Relaxed structures from a DFT study of the coincidence interface of Rh(111) with O-terminated α-quartz SiO2(0001)

They can include metastable forms and reference structures, such as a clean host or a free molecule. Learned potentials proposed many of the starting structures, and made any amorphous part.

A slab (O48Rh47Si20), relaxed in r2SCAN with the first 12 atoms held:
115
Lattice="9.4058 2.3273 0 -6.7184 6.982 0 0 0 30.5097" pbc="T T F"
Si 2.088 1.381 23.343
Si 6.791 2.545 23.343
Si -1.272 4.872 23.343
Si 3.431 6.036 23.343
O -1.445 3.425 23.982
O 3.257 4.589 23.982
O -4.805 6.916 23.982
O -0.102 8.08 23.982
O 1.886 2.464 24.51
O 6.589 3.627 24.51
O -1.473 5.955 24.51
O 3.229 7.118 24.51
Rh 0.548 1.667 7.4
Rh 3.254 1.66 7.386
Rh 5.93 1.689 7.406
Rh -3.498 3.989 7.411
Rh -0.808 4.002 7.352
Rh 1.891 3.998 7.371
Rh 4.574 3.99 7.393
Rh 7.252 4.003 7.41
Rh -4.83 6.312 7.409
Rh -2.14 6.321 7.383
Rh 0.538 6.31 7.399
Rh 3.227 6.325 7.408
Rh 1.883 8.648 7.43
Rh 1.886 0.9 9.524
Rh -2.13 3.229 9.533
Rh 0.524 3.227 9.49
Rh 3.236 3.222 9.52
Rh -0.808 5.547 9.536
Rh -2.152 7.869 9.54
Rh -0.797 0.9 9.577
Rh 5.926 3.215 9.577
Rh 1.894 5.543 9.551
Rh -3.482 5.562 9.555
Rh 4.588 5.553 9.557
Rh 0.547 7.865 9.557
Rh 3.239 7.878 9.55
Rh 1.888 2.458 11.628
Rh -0.784 2.449 11.739
Rh -2.149 4.787 11.698
Rh 0.54 4.773 11.655
Rh 3.261 4.751 11.719
Rh 5.93 4.796 11.732
Rh -6.194 7.099 11.747
Rh -0.808 7.069 11.683
Rh 1.902 7.062 11.735
Rh 4.608 2.419 11.754
Rh 7.262 2.45 11.764
Rh -3.508 7.114 11.771
Rh 4.587 7.106 11.755
Rh 0.719 3.356 13.739
Rh -4.862 6.49 13.847
Rh -0.699 8.363 13.836
Rh 2.921 1.851 13.865
Rh 4.699 3.979 13.891
Rh 7.325 4.086 13.87
Rh 3.204 6.167 13.864
Rh 1.85 8.548 13.863
O 1.576 5.099 14.595
O 4.642 7.095 14.935
O -2.295 7.869 15.014
O -0.535 2.353 15.053
O 6.046 4.972 15.168
O 0.563 7.494 15.197
O -6.258 6.85 15.306
O 3.43 3.139 15.383
Si 1.014 6.038 15.839
Si -3.803 3.981 16.01
Si -0.055 1.19 16.118
Si 4.304 2.02 16.232
O -2.619 4.931 16.523
O -0.117 5.226 16.635
O 5.7 2.648 16.664
O 2.232 6.371 16.827
O 1.156 1.837 16.921
O 8.202 2.976 17.08
O 4.738 5.857 17.273
O 3.597 1.374 17.5
Si -1.394 4.975 17.614
Si 6.821 2.652 17.846
Si 3.28 5.9 17.969
Si 2.105 1.286 18.119
O -1.363 3.561 18.394
O 2.98 4.399 18.455
O -4.956 6.743 18.46
O 0.078 8.193 18.544
O -1.493 6.146 18.707
O 6.542 3.81 18.908
O 3.204 6.933 19.193
O 1.893 2.236 19.378
Si -2.142 2.759 19.607
Si -0.829 7.339 19.604
Si 2.437 3.696 19.822
Si -5.639 6.016 19.761
O 4.699 1.233 20.237
O -3.321 3.645 20.232
O 9.311 2.303 20.309
O 1.247 4.592 20.386
O -1.099 2.311 20.737
O 0.141 6.856 20.778
O 3.616 3.517 20.885
O -4.531 5.817 20.897
Si -0.32 1.094 21.486
Si 4.41 2.24 21.5
Si -3.662 4.595 21.516
Si 1.013 5.721 21.534
O 1.061 1.65 22.081
O 5.797 2.792 22.066
O -2.275 5.163 22.08
O 2.399 6.317 22.078
O 3.554 1.505 22.633
O 4.903 6.153 22.638
O 8.255 2.738 22.668
O 0.216 5.036 22.732

A slab (O48Rh49Si20), relaxed in r2SCAN with the first 12 atoms held:
117
Lattice="9.4058 2.3273 0 -6.7184 6.982 0 0 0 30.5097" pbc="T T F"
Si 2.088 1.381 23.343
Si 6.791 2.545 23.343
Si -1.272 4.872 23.343
Si 3.431 6.036 23.343
O -1.445 3.425 23.982
O 3.257 4.589 23.982
O -4.805 6.916 23.982
O -0.102 8.08 23.982
O 1.886 2.464 24.51
O 6.589 3.627 24.51
O -1.473 5.955 24.51
O 3.229 7.118 24.51
Rh 1.088 1.336 7.128
Rh 3.795 1.322 7.135
Rh 2.438 3.637 7.103
Rh 5.141 3.639 7.109
Rh 7.796 3.634 7.131
Rh -2.945 3.654 7.121
Rh -0.234 3.657 7.125
Rh -4.292 5.958 7.136
Rh -1.607 5.968 7.135
Rh 1.114 5.965 7.124
Rh 3.782 5.969 7.11
Rh -0.23 8.294 7.138
Rh 2.429 8.3 7.114
Rh -1.585 2.888 9.243
Rh 3.785 2.87 9.238
Rh -0.247 0.536 9.25
Rh 1.104 2.891 9.281
Rh 6.464 2.858 9.31
Rh -2.925 5.202 9.281
Rh -0.238 5.219 9.266
Rh 2.433 5.198 9.287
Rh 5.116 5.196 9.269
Rh -4.27 7.521 9.264
Rh -1.598 7.541 9.281
Rh 1.091 7.524 9.299
Rh 3.77 7.507 9.274
Rh -0.24 2.101 11.39
Rh 2.454 2.095 11.444
Rh 3.753 4.425 11.436
Rh 6.447 4.417 11.395
Rh -5.639 6.711 11.401
Rh 5.113 6.728 11.425
Rh 5.098 2.111 11.546
Rh 7.786 2.084 11.504
Rh 1.093 4.444 11.515
Rh -1.544 4.465 11.479
Rh -2.957 6.78 11.481
Rh -0.265 6.763 11.466
Rh 2.421 6.753 11.483
Rh 1.139 1.237 13.476
Rh -2.936 3.671 13.453
Rh 7.805 3.712 13.543
Rh -4.35 5.881 13.52
Rh 2.416 3.545 13.579
Rh -1.747 6.022 13.63
Rh 2.455 8.297 13.633
Rh -0.236 3.677 13.714
Rh 5.194 3.705 13.683
Rh -0.304 8.298 13.695
O 1.056 7.213 14.843
O 1.215 4.556 14.854
O 3.798 2.974 14.958
O -1.693 7.604 15.022
O 0.443 0.328 15.122
O 5.66 5.341 15.125
O -1.079 2.442 15.275
O -4.599 5.464 15.374
Si 1.192 5.894 15.825
Si 4.421 1.835 15.968
Si -0.288 1.335 16.189
Si -3.784 4.303 16.153
O -2.333 4.925 16.498
O 2.589 6.096 16.579
O 5.607 2.605 16.727
O 0.075 5.549 16.931
O 3.358 1.287 17.019
O 0.878 2.023 17.033
O 8.161 2.743 17.068
O 4.966 6.153 17.529
Si -1.262 5.05 17.716
Si 6.763 2.616 17.868
Si 2.039 1.354 17.961
Si 3.426 5.949 17.967
O -5.016 6.829 18.393
O -1.243 3.624 18.48
O 3.216 4.467 18.525
O 0.018 8.2 18.634
O -1.598 6.172 18.818
O 6.611 3.864 18.851
O 3.051 7.051 19.076
O 2.11 2.279 19.258
Si -2.096 2.788 19.614
Si -5.676 6.073 19.684
Si -0.88 7.346 19.685
Si 2.533 3.736 19.805
O -3.3 3.63 20.249
O 4.659 1.268 20.288
O 9.299 2.343 20.306
O 1.291 4.613 20.312
O -1.095 2.331 20.779
O -4.552 5.793 20.796
O 0.101 6.837 20.838
O 3.592 3.552 20.989
Si -0.316 1.106 21.501
Si -3.672 4.616 21.489
Si 1.012 5.686 21.514
Si 4.399 2.266 21.551
O 1.087 1.645 22.065
O 5.808 2.808 22.071
O -2.302 5.193 22.098
O 2.383 6.293 22.086
O 4.888 6.189 22.623
O 3.577 1.513 22.695
O 8.268 2.745 22.689
O 0.209 4.964 22.693

A slab (O48Rh51Si20), relaxed in r2SCAN with the first 12 atoms held:
119
Lattice="9.4058 2.3273 0 -6.7184 6.982 0 0 0 30.5097" pbc="T T F"
Si 2.088 1.381 23.343
Si 6.791 2.545 23.343
Si -1.272 4.872 23.343
Si 3.431 6.036 23.343
O -1.445 3.425 23.982
O 3.257 4.589 23.982
O -4.805 6.916 23.982
O -0.102 8.08 23.982
O 1.886 2.464 24.51
O 6.589 3.627 24.51
O -1.473 5.955 24.51
O 3.229 7.118 24.51
Rh -1.235 1.995 7.001
Rh 1.472 2.013 6.977
Rh 4.156 2.013 6.993
Rh 6.829 2.012 6.982
Rh 0.144 4.333 6.984
Rh 2.821 4.34 6.983
Rh 5.494 4.335 6.981
Rh -2.56 4.353 6.995
Rh -3.902 6.687 6.986
Rh -1.225 6.657 6.974
Rh 1.487 6.662 6.976
Rh 4.15 6.654 6.977
Rh 2.803 8.982 6.97
Rh 0.137 1.232 9.12
Rh -1.209 3.564 9.122
Rh 1.47 3.556 9.133
Rh 6.842 3.557 9.146
Rh -5.25 5.903 9.121
Rh -2.555 5.895 9.145
Rh 0.119 5.894 9.107
Rh 5.502 5.889 9.114
Rh -1.237 8.217 9.146
Rh 1.47 8.224 9.119
Rh 2.819 1.234 9.154
Rh 4.16 3.547 9.171
Rh 2.816 5.886 9.152
Rh 1.467 0.448 11.34
Rh 2.818 2.748 11.336
Rh -2.592 2.764 11.297
Rh 0.101 2.77 11.306
Rh 8.161 2.758 11.323
Rh -3.912 5.11 11.261
Rh 1.481 5.092 11.297
Rh 4.132 5.081 11.308
Rh 0.114 7.432 11.255
Rh 2.81 7.413 11.319
Rh 5.473 2.771 11.357
Rh -1.205 5.111 11.35
Rh -2.565 7.422 11.398
Rh 0.104 4.29 13.443
Rh -2.545 4.35 13.401
Rh 1.477 6.66 13.431
Rh 4.128 6.659 13.446
Rh 2.758 8.97 13.43
Rh -1.246 1.999 13.452
Rh 1.455 1.96 13.453
Rh 6.776 1.992 13.458
Rh 5.525 4.286 13.476
Rh -3.987 6.656 13.532
Rh 2.787 4.302 13.573
Rh -1.319 6.655 13.555
O -1.345 8.28 14.786
O 4.19 3.57 14.87
O 5.586 6.1 14.882
O 1.457 4.008 15.097
O 0.355 6.323 15.09
O 2.402 8.866 15.317
O -1.298 2.038 15.39
O -4.108 6.283 15.463
Si 4.664 2.334 15.855
Si -3.651 4.882 16.131
Si 1.154 5.311 16.102
Si -0.426 0.925 16.201
O 1.007 1.586 16.536
O -2.12 4.998 16.592
O 2.484 6.044 16.618
O 3.542 1.653 16.769
O 5.805 2.952 16.792
O 4.923 6.566 17.326
O 0.304 4.813 17.355
O 8.281 2.793 17.566
Si 2.178 1.473 17.654
Si -1.214 4.741 17.919
Si 3.466 6.199 17.916
Si 6.761 2.585 18.056
O -4.67 7.052 18.442
O -1.508 3.291 18.523
O -0.2 8.037 18.471
O 2.053 2.648 18.737
O 3.483 4.791 18.668
O 3.079 7.391 18.915
O -1.487 5.871 19.026
O 6.461 3.582 19.275
Si -5.543 6.307 19.623
Si 2.594 3.86 19.661
Si -0.89 7.22 19.699
Si -2.278 2.634 19.803
O 0.018 0.251 20.235
O -3.444 3.608 20.298
O 1.336 4.662 20.261
O -2.083 8.099 20.311
O -4.546 5.86 20.802
O 0.2 6.914 20.829
O 3.534 3.388 20.86
O -1.219 2.392 20.983
Si -0.323 1.163 21.541
Si 4.389 2.188 21.517
Si -3.703 4.665 21.509
Si 1.039 5.697 21.492
O 1.069 1.716 22.108
O 5.768 2.781 22.08
O -2.304 5.196 22.092
O 2.417 6.274 22.071
O 0.197 4.98 22.649
O 3.571 1.481 22.695
O 8.268 2.676 22.655
O 4.897 6.251 22.677

A slab (O48Rh52Si20), relaxed in r2SCAN with the first 12 atoms held:
120
Lattice="9.4058 2.3273 0 -6.7184 6.982 0 0 0 30.5097" pbc="T T F"
Si 2.088 1.381 23.343
Si 6.791 2.545 23.343
Si -1.272 4.872 23.343
Si 3.431 6.036 23.343
O -1.445 3.425 23.982
O 3.257 4.589 23.982
O -4.805 6.916 23.982
O -0.102 8.08 23.982
O 1.886 2.464 24.51
O 6.589 3.627 24.51
O -1.473 5.955 24.51
O 3.229 7.118 24.51
Rh 0.092 4.071 6.844
Rh -1.253 1.724 6.868
Rh 1.443 1.737 6.857
Rh 4.126 1.737 6.861
Rh 6.804 1.741 6.864
Rh -2.597 4.056 6.862
Rh 2.786 4.064 6.862
Rh 5.466 4.059 6.86
Rh -3.93 6.404 6.875
Rh -1.252 6.384 6.852
Rh 1.457 6.39 6.854
Rh 4.121 6.38 6.858
Rh 2.78 8.709 6.854
Rh 0.095 0.953 9.006
Rh 2.778 0.952 9.02
Rh -1.243 3.285 9.02
Rh 1.428 3.285 8.996
Rh 4.113 3.282 9.035
Rh 6.819 3.284 9.029
Rh -5.282 5.616 9.016
Rh -2.585 5.606 9.024
Rh 0.099 5.608 8.977
Rh 2.781 5.611 9.039
Rh 5.471 5.614 8.991
Rh -1.254 7.931 9.006
Rh 1.448 7.944 9.003
Rh 5.463 2.5 11.148
Rh 0.104 7.146 11.135
Rh 0.076 2.479 11.184
Rh 2.772 2.482 11.195
Rh 8.14 2.474 11.23
Rh -3.937 4.82 11.155
Rh -1.226 4.811 11.218
Rh 1.461 4.813 11.2
Rh 4.102 4.822 11.189
Rh 6.785 4.806 11.196
Rh -5.289 7.135 11.215
Rh -2.585 7.114 11.211
Rh 2.79 7.143 11.228
Rh 1.439 1.701 13.329
Rh 4.094 1.668 13.277
Rh 0.107 4.016 13.341
Rh 5.426 4.046 13.334
Rh -2.565 4.058 13.31
Rh 1.43 6.44 13.322
Rh -1.273 1.732 13.351
Rh 6.738 1.756 13.369
Rh -1.217 6.339 13.38
Rh -3.944 6.389 13.415
Rh 4.144 6.41 13.36
Rh 2.751 8.722 13.368
Rh 2.758 4.077 13.594
O 5.275 1.378 14.928
O 5.603 6.052 14.861
O 0.304 6.355 15.025
O 4.163 3.706 15.057
O 1.344 4.001 15.063
O -1.291 1.835 15.283
O 2.568 8.75 15.282
O -4.043 6.264 15.369
Si 4.647 2.452 16.025
Si 1.087 5.333 16.046
Si -0.368 0.804 16.146
Si -3.66 4.856 16.077
O 1.012 1.557 16.525
O -2.149 4.965 16.597
O 2.426 6.05 16.564
O 3.538 1.73 16.922
O 5.826 3.036 16.914
O 0.27 4.85 17.327
O 4.863 6.576 17.259
O 8.324 2.691 17.514
Si 2.129 1.482 17.704
Si -1.234 4.743 17.918
Si 3.418 6.183 17.859
Si 6.83 2.56 18.097
O -1.488 3.286 18.529
O -4.705 7.037 18.451
O -0.189 8.012 18.474
O 3.427 4.755 18.59
O 1.937 2.635 18.803
O 3.058 7.35 18.904
O -1.507 5.867 19.033
O 6.593 3.529 19.347
Si 2.562 3.866 19.649
Si -5.569 6.267 19.618
Si -0.906 7.217 19.703
Si -2.226 2.629 19.825
O -0.003 0.214 20.244
O -3.424 3.573 20.304
O 1.335 4.704 20.261
O -2.093 8.115 20.3
O 3.537 3.408 20.831
O -4.56 5.817 20.788
O 0.169 6.925 20.853
O -1.162 2.422 21.005
Si -0.313 1.15 21.541
Si 4.384 2.207 21.506
Si -3.701 4.64 21.503
Si 1.032 5.718 21.502
O 1.085 1.692 22.096
O 5.763 2.788 22.083
O -2.309 5.188 22.092
O 2.411 6.295 22.08
O 3.57 1.501 22.69
O 8.267 2.679 22.659
O 0.199 4.984 22.657
O 4.897 6.232 22.675

A slab (O48Rh53Si20), relaxed in r2SCAN with the first 12 atoms held:
121
Lattice="9.4058 2.3273 0 -6.7184 6.982 0 0 0 30.5097" pbc="T T F"
Si 2.088 1.381 23.343
Si 6.791 2.545 23.343
Si -1.272 4.872 23.343
Si 3.431 6.036 23.343
O -1.445 3.425 23.982
O 3.257 4.589 23.982
O -4.805 6.916 23.982
O -0.102 8.08 23.982
O 1.886 2.464 24.51
O 6.589 3.627 24.51
O -1.473 5.955 24.51
O 3.229 7.118 24.51
Rh -0.104 4.071 6.75
Rh -1.45 1.724 6.764
Rh 1.25 1.741 6.762
Rh 3.927 1.737 6.767
Rh 6.605 1.736 6.764
Rh -2.797 4.053 6.76
Rh 2.588 4.066 6.774
Rh 5.27 4.06 6.764
Rh -4.136 6.402 6.784
Rh -1.452 6.383 6.754
Rh 1.26 6.391 6.767
Rh 3.92 6.382 6.774
Rh 2.592 8.712 6.766
Rh -0.103 0.953 8.915
Rh 2.566 0.956 8.924
Rh -1.436 3.276 8.908
Rh 1.231 3.292 8.916
Rh 3.915 3.288 8.934
Rh 6.628 3.282 8.923
Rh -2.785 5.597 8.913
Rh -0.091 5.606 8.89
Rh 5.273 5.612 8.898
Rh -1.445 7.932 8.907
Rh 1.256 7.942 8.906
Rh 2.576 5.614 8.966
Rh 3.915 7.938 8.95
Rh 5.277 2.508 11.038
Rh -2.797 7.145 11.042
Rh -0.112 2.483 11.1
Rh 2.584 2.49 11.101
Rh 7.954 2.474 11.136
Rh -4.132 4.822 11.064
Rh -1.424 4.786 11.091
Rh 1.268 4.82 11.149
Rh 3.91 4.828 11.102
Rh 6.606 4.804 11.097
Rh -5.48 7.139 11.136
Rh -0.097 7.143 11.051
Rh 2.585 7.139 11.182
Rh -1.47 6.343 13.132
Rh 1.269 1.723 13.229
Rh 3.93 1.697 13.169
Rh 6.574 1.763 13.241
Rh -2.755 4.051 13.199
Rh 5.254 4.056 13.218
Rh -1.442 1.736 13.277
Rh -0.076 4.073 13.294
Rh -4.123 6.409 13.345
Rh 3.973 6.433 13.282
Rh 1.176 6.475 13.33
Rh 2.598 8.732 13.297
Rh 2.579 4.104 13.503
O 5.476 6.087 14.84
O 5.131 1.48 14.927
O 4.026 3.783 14.997
O 1.204 4.155 15.029
O -1.344 1.825 15.217
O 2.748 8.834 15.227
O 0.41 6.644 15.362
O -3.682 6.303 15.467
Rh -1.632 6.591 15.558
Si 4.512 2.614 16.014
Si -0.4 0.828 16.09
Si -3.621 4.765 16.071
Si 1.174 5.408 16.115
O -2.009 4.78 16.523
O 0.896 1.652 16.606
O 2.603 5.963 16.582
O 3.443 1.821 16.903
O 5.716 3.148 16.903
O 4.993 6.581 17.348
O 8.223 2.629 17.396
O 0.378 4.876 17.413
Si 2.056 1.544 17.728
Si 3.524 6.16 17.913
Si 6.75 2.583 18.029
Si -1.123 4.678 17.96
O -4.719 7.081 18.444
O -0.33 8.036 18.384
O -1.428 3.242 18.556
O 3.514 4.752 18.674
O 1.928 2.677 18.847
O 3.095 7.358 18.887
O -1.541 5.865 18.955
O 6.597 3.517 19.318
Si -5.557 6.284 19.616
Si 2.586 3.882 19.701
Si -0.947 7.223 19.661
Si -2.223 2.6 19.842
O -0.007 0.21 20.238
O -3.408 3.574 20.282
O 1.353 4.732 20.27
O -2.127 8.093 20.303
O -4.537 5.821 20.765
O 0.174 6.935 20.763
O 3.535 3.396 20.884
O -1.175 2.397 21.028
Si 4.386 2.183 21.528
Si -3.697 4.636 21.495
Si 1.029 5.759 21.496
Si -0.307 1.131 21.554
O 1.098 1.683 22.081
O 5.781 2.764 22.062
O -2.307 5.181 22.082
O 2.401 6.334 22.085
O 0.186 5.025 22.636
O 4.887 6.22 22.645
O 3.582 1.48 22.711
O 8.276 2.661 22.667

A slab (O48Rh53Si20), relaxed in r2SCAN with the first 12 atoms held:
121
Lattice="9.4058 2.3273 0 -6.7184 6.982 0 0 0 30.5097" pbc="T T F"
Si 2.088 1.381 23.343
Si 6.791 2.545 23.343
Si -1.272 4.872 23.343
Si 3.431 6.036 23.343
O -1.445 3.425 23.982
O 3.257 4.589 23.982
O -4.805 6.916 23.982
O -0.102 8.08 23.982
O 1.886 2.464 24.51
O 6.589 3.627 24.51
O -1.473 5.955 24.51
O 3.229 7.118 24.51
Rh 0.496 1.772 6.717
Rh 3.165 1.759 6.724
Rh 5.849 1.76 6.731
Rh -3.545 4.089 6.717
Rh -0.866 4.1 6.718
Rh 1.826 4.09 6.721
Rh 4.516 4.106 6.733
Rh 7.203 4.076 6.72
Rh -4.896 6.428 6.731
Rh -2.205 6.419 6.718
Rh 0.487 6.421 6.729
Rh 3.165 6.424 6.715
Rh 1.818 8.744 6.711
Rh -0.854 0.985 8.856
Rh 1.824 0.988 8.892
Rh -2.207 3.309 8.858
Rh 0.494 3.316 8.875
Rh 3.163 3.316 8.885
Rh 5.861 3.315 8.881
Rh -3.553 5.638 8.892
Rh -0.858 5.635 8.871
Rh 1.827 5.64 8.886
Rh 4.511 5.647 8.86
Rh -2.214 7.966 8.867
Rh 0.491 7.975 8.894
Rh 3.168 7.975 8.867
Rh -0.862 2.526 11.001
Rh 4.513 2.532 11.021
Rh -2.213 4.835 11.032
Rh -0.872 7.181 11.015
Rh 0.506 0.197 11.071
Rh 1.837 2.509 11.105
Rh 7.208 2.519 11.085
Rh 5.85 4.824 11.071
Rh 0.485 4.867 11.056
Rh 3.162 4.853 11.058
Rh -3.567 7.175 11.063
Rh 1.827 7.188 11.051
Rh 4.505 7.18 11.053
Rh -3.565 4.064 13.14
Rh -2.232 6.352 13.121
Rh 0.463 1.82 13.21
Rh 3.182 1.752 13.215
Rh 5.867 1.784 13.179
Rh -0.859 4.113 13.186
Rh 1.784 4.143 13.244
Rh 4.467 4.084 13.25
Rh 7.212 4.088 13.231
Rh 3.155 6.418 13.178
Rh 1.84 8.716 13.206
Rh 0.465 6.468 13.264
Rh -4.854 6.43 13.73
O 4.704 1.463 14.868
O -0.9 1.861 14.879
O 5.799 5.897 15.016
O 2.864 8.798 14.989
O 1.135 4.24 15.107
O 3.886 3.859 15.177
O 0.176 6.687 15.334
O -3.875 6.204 15.608
Rh -1.862 6.608 15.56
Si -0.225 0.798 15.941
Si 4.428 2.645 16.055
Si 1.091 5.524 16.093
Si -3.607 4.656 16.173
O 2.496 6.198 16.528
O 1.042 1.546 16.573
O 5.816 3.012 16.744
O -2.028 4.87 16.665
O 3.525 1.845 17.123
O 8.274 2.6 17.151
O 4.949 6.465 17.405
O 0.387 5.036 17.465
Si 2.089 1.503 17.814
Si 6.844 2.552 17.906
Si 3.423 6.164 17.876
Si -1.084 4.782 18.05
O -0.183 8.037 18.405
O 3.319 4.709 18.54
O -4.701 7.03 18.501
O -1.337 3.324 18.61
O 1.805 2.623 18.922
O 3.07 7.328 18.921
O 6.696 3.555 19.144
O -1.523 5.943 19.057
Si 2.492 3.88 19.684
Si -5.563 6.236 19.653
Si -0.887 7.309 19.693
Si -2.188 2.604 19.809
O -0.012 0.181 20.247
O 4.642 1.231 20.262
O 1.292 4.76 20.278
O 5.999 5.857 20.272
O 3.518 3.465 20.839
O -4.549 5.773 20.802
O 0.187 7.008 20.838
O -1.198 2.353 21.031
Si 4.378 2.263 21.509
Si -3.688 4.584 21.498
Si 1.022 5.79 21.517
Si -0.313 1.106 21.56
O 1.081 1.674 22.09
O 5.773 2.821 22.071
O -2.301 5.148 22.074
O 2.417 6.334 22.079
O 3.563 1.521 22.665
O 8.277 2.632 22.674
O 0.193 5.044 22.658
O 4.899 6.178 22.657

A slab (O48Rh54Si20), relaxed in r2SCAN with the first 12 atoms held:
122
Lattice="9.4058 2.3273 0 -6.7184 6.982 0 0 0 30.5097" pbc="T T F"
Si 2.088 1.381 23.343
Si 6.791 2.545 23.343
Si -1.272 4.872 23.343
Si 3.431 6.036 23.343
O -1.445 3.425 23.982
O 3.257 4.589 23.982
O -4.805 6.916 23.982
O -0.102 8.08 23.982
O 1.886 2.464 24.51
O 6.589 3.627 24.51
O -1.473 5.955 24.51
O 3.229 7.118 24.51
Rh -1.549 1.712 6.626
Rh 1.15 1.732 6.63
Rh 3.829 1.727 6.638
Rh 6.509 1.726 6.634
Rh -2.893 4.043 6.618
Rh 5.171 4.048 6.634
Rh -0.2 4.062 6.608
Rh 2.492 4.057 6.641
Rh -4.235 6.394 6.642
Rh -1.548 6.374 6.619
Rh 1.159 6.381 6.633
Rh 3.828 6.377 6.638
Rh 2.49 8.704 6.626
Rh -0.202 0.938 8.792
Rh 2.463 0.952 8.794
Rh -1.537 3.265 8.751
Rh 1.139 3.281 8.781
Rh 3.818 3.279 8.804
Rh 6.532 3.272 8.792
Rh -2.901 5.598 8.768
Rh -0.185 5.601 8.753
Rh 2.484 5.608 8.821
Rh 5.176 5.601 8.772
Rh -1.546 7.923 8.778
Rh 1.158 7.934 8.786
Rh 3.811 7.928 8.795
Rh -0.213 2.481 10.928
Rh 5.178 2.498 10.909
Rh -4.248 4.822 10.934
Rh -1.579 4.791 10.899
Rh -2.91 7.144 10.916
Rh -0.203 7.13 10.918
Rh 2.483 2.488 10.988
Rh 7.858 2.46 11.014
Rh 1.163 4.811 10.998
Rh 3.807 4.817 10.977
Rh 6.511 4.795 10.969
Rh -5.585 7.129 11.015
Rh 2.481 7.126 11.051
Rh -0.239 4.096 13.031
Rh -1.569 6.319 12.997
Rh 1.161 1.746 13.122
Rh 3.835 1.687 13.051
Rh 6.488 1.725 13.111
Rh -2.876 4.041 13.074
Rh 5.188 4.033 13.075
Rh -1.567 1.687 13.196
Rh -4.223 6.412 13.229
Rh 1.08 6.418 13.208
Rh 3.864 6.412 13.155
Rh 2.511 8.7 13.182
Rh 2.47 4.126 13.414
O 5.085 1.418 14.823
O 4.105 3.738 14.841
O 5.404 6.095 14.755
Rh 0.155 2.938 15.133
O -1.361 1.631 15.242
O 0.365 6.559 15.246
O 2.722 8.642 15.16
O 1.665 4.213 15.318
O -3.73 6.301 15.396
Rh -1.678 6.538 15.452
Si 4.483 2.566 15.893
Si -3.684 4.763 15.988
Si -0.468 0.515 16.098
Si 1.201 5.531 16.187
O -2.065 4.745 16.466
O 0.745 1.499 16.691
O 3.322 1.846 16.746
O 2.471 6.285 16.763
O 5.66 3.051 16.855
O 4.964 6.588 17.295
O 8.131 2.376 17.388
O 0.294 4.896 17.377
Si 2.05 1.517 17.709
Si -1.21 4.671 17.926
Si 6.651 2.492 18.017
Si 3.536 6.216 17.975
O -4.669 7.07 18.45
O -0.47 7.968 18.39
O -1.475 3.21 18.492
O 3.489 4.742 18.602
O 1.916 2.682 18.786
O -1.633 5.803 18.975
O 3.207 7.339 19.053
O 6.566 3.492 19.261
Si 2.59 3.875 19.661
Si -5.482 6.32 19.684
Si -1.022 7.151 19.689
Si -2.258 2.579 19.799
O 0.048 0.257 20.233
O -3.43 3.574 20.253
O 1.368 4.713 20.259
O -2.174 8.035 20.349
O 0.148 6.881 20.741
O 3.562 3.376 20.818
O -4.453 5.893 20.829
O -1.201 2.389 20.978
Si 4.385 2.178 21.53
Si -3.679 4.626 21.496
Si 1.032 5.734 21.494
Si -0.309 1.159 21.553
O 5.785 2.758 22.048
O 1.087 1.718 22.093
O -2.279 5.152 22.063
O 2.396 6.328 22.08
O 8.271 2.672 22.648
O 0.194 5.003 22.637
O 4.884 6.212 22.627
O 3.578 1.509 22.724
